Relaxed surfaces of NbMn2Sn (Fm-3m)

Miller indices refer to the conventional cell with roughly a = 6.4 Å. A slab's termination, or an adsorbate's site, needn't be the most stable one. Unless it was free, the lattice is the bulk crystal's, which may come from another functional.

A (110) slab (10 Mn, 5 Nb and 5 Sn atoms, net moment 29.5 μB), relaxed in r2SCAN+rVV10:
20
Lattice="4.5238 0 0 0 6.3977 0 0 0 23.8277" pbc="T T F"
Sn 0 0 7.293
Mn 2.262 1.706 7.341
Mn 2.262 4.691 7.341
Nb 0 3.199 7.488
Nb 2.262 0 9.62
Mn 0 1.602 9.63
Mn 0 4.796 9.63
Sn 2.262 3.199 9.725
Sn 0 0 11.914
Mn 2.262 1.536 11.914
Nb 0 3.199 11.914
Mn 2.262 4.861 11.914
Sn 2.262 3.199 14.103
Nb 2.262 0 14.208
Mn 0 1.602 14.198
Mn 0 4.796 14.198
Nb 0 3.199 16.34
Sn 0 0 16.535
Mn 2.262 1.706 16.487
Mn 2.262 4.691 16.487

A (100) slab (8 Mn, 4 Nb and 4 Sn atoms, net moment 23.1 μB), relaxed in r2SCAN+rVV10 with the first 8 atoms held:
16
Lattice="4.5238 0 0 0 4.5238 0 0 0 25.9759" pbc="T T F"
Sn 0 0 10.589
Nb 2.262 2.262 10.589
Mn 2.262 0 12.188
Mn 0 2.262 12.188
Nb 0 0 13.788
Sn 2.262 2.262 13.788
Mn 2.262 0 15.387
Mn 0 2.262 15.387
Sn 2.262 2.262 7.326
Nb 0 0 7.474
Mn 2.262 0 8.949
Mn 0 2.262 8.949
Sn 0 0 17.016
Nb 2.262 2.262 17.003
Mn 2.262 0 18.648
Mn 0 2.262 18.648

A (210) slab (16 Mn, 8 Nb and 8 Sn atoms, net moment 46.7 μB), relaxed in r2SCAN+rVV10 with the first 12 atoms held:
32
Lattice="6.3977 0 0 -3.1988 7.1528 0 0 0 25.5092" pbc="T T F"
Mn 1.599 0.715 10.966
Mn 4.798 0.715 10.966
Sn 0 5.722 11.682
Nb 3.199 5.722 11.682
Mn -1.599 3.576 12.397
Mn 1.599 3.576 12.397
Sn 0 1.431 13.112
Nb 3.199 1.431 13.112
Mn -1.599 6.438 13.828
Mn 1.599 6.438 13.828
Nb 0 4.292 14.543
Sn 3.199 4.292 14.543
Sn 0 4.406 7.4
Nb 3.199 4.416 7.533
Mn 1.726 2.252 8.048
Mn 4.672 2.252 8.048
Sn 0 0.078 8.742
Nb 0 7.128 8.833
Mn -1.648 5.02 9.546
Mn 1.648 5.02 9.546
Nb 0 2.874 10.255
Sn 3.199 2.854 10.312
Mn 1.618 2.153 15.267
Mn 4.78 2.153 15.267
Nb 0 0.032 15.958
Sn 0 7.076 15.952
Mn -1.731 5.056 16.826
Mn 1.731 5.056 16.826
Nb 3.199 2.777 17.289
Sn 0 2.917 17.496
Mn 1.625 0.67 18.125
Mn 4.772 0.67 18.125

A (331) slab (28 Mn, 14 Nb and 14 Sn atoms, net moment 81.6 μB), relaxed in r2SCAN+rVV10:
56
Lattice="9.0477 0 0 2.2619 9.8595 0 0 0 25.0541" pbc="T T F"
Sn 2.271 9.717 7.543
Mn 4.63 8.242 7.781
Mn 8.958 8.226 7.782
Nb 6.794 6.637 8.264
Nb 2.266 6.774 8.305
Mn 9.064 5.237 8.446
Mn 4.511 5.269 8.41
Sn 6.752 3.576 8.769
Sn 2.291 3.65 8.858
Mn 4.514 1.893 9.043
Mn 9.056 2.122 9.072
Nb 2.19 0.531 9.612
Nb 6.857 0.524 9.585
Mn 6.788 8.975 9.554
Mn 2.265 8.71 10.135
Sn 4.59 7.288 10.396
Sn 8.987 7.282 10.402
Mn 6.785 5.646 10.683
Mn 2.269 5.753 10.764
Nb 4.532 4.12 11.026
Nb 9.047 4.139 11.051
Mn 6.764 2.566 11.421
Mn 2.288 2.624 11.515
Sn 4.518 0.98 11.698
Sn 9.054 1.093 11.778
Mn 9.09 9.402 12.149
Mn 4.481 9.401 12.168
Nb 6.785 7.801 12.458
Nb 2.262 7.766 12.596
Mn 4.567 6.167 12.886
Mn 9.005 6.166 12.905
Sn 6.779 4.615 13.276
Sn 2.268 4.728 13.356
Mn 4.498 3.084 13.539
Mn 9.069 3.142 13.633
Nb 2.254 1.588 14.028
Nb 6.786 1.569 14.003
Mn 6.778 9.815 14.29
Mn 9.048 0.062 14.371
Sn 4.457 8.279 14.659
Sn 9.108 8.285 14.652
Mn 6.782 6.858 14.919
Nb 4.596 5.177 15.443
Nb 8.977 5.184 15.469
Mn 2.26 6.593 15.5
Mn 6.777 3.586 15.982
Mn 2.272 3.815 16.011
Sn 4.494 2.058 16.196
Sn 9.082 2.133 16.285
Mn 2.275 0.439 16.644
Mn 6.769 0.472 16.608
Nb 6.782 8.793 16.75
Nb 2.253 8.931 16.79
Mn 4.417 7.325 17.273
Mn 9.137 7.341 17.272
Sn 6.777 5.851 17.511
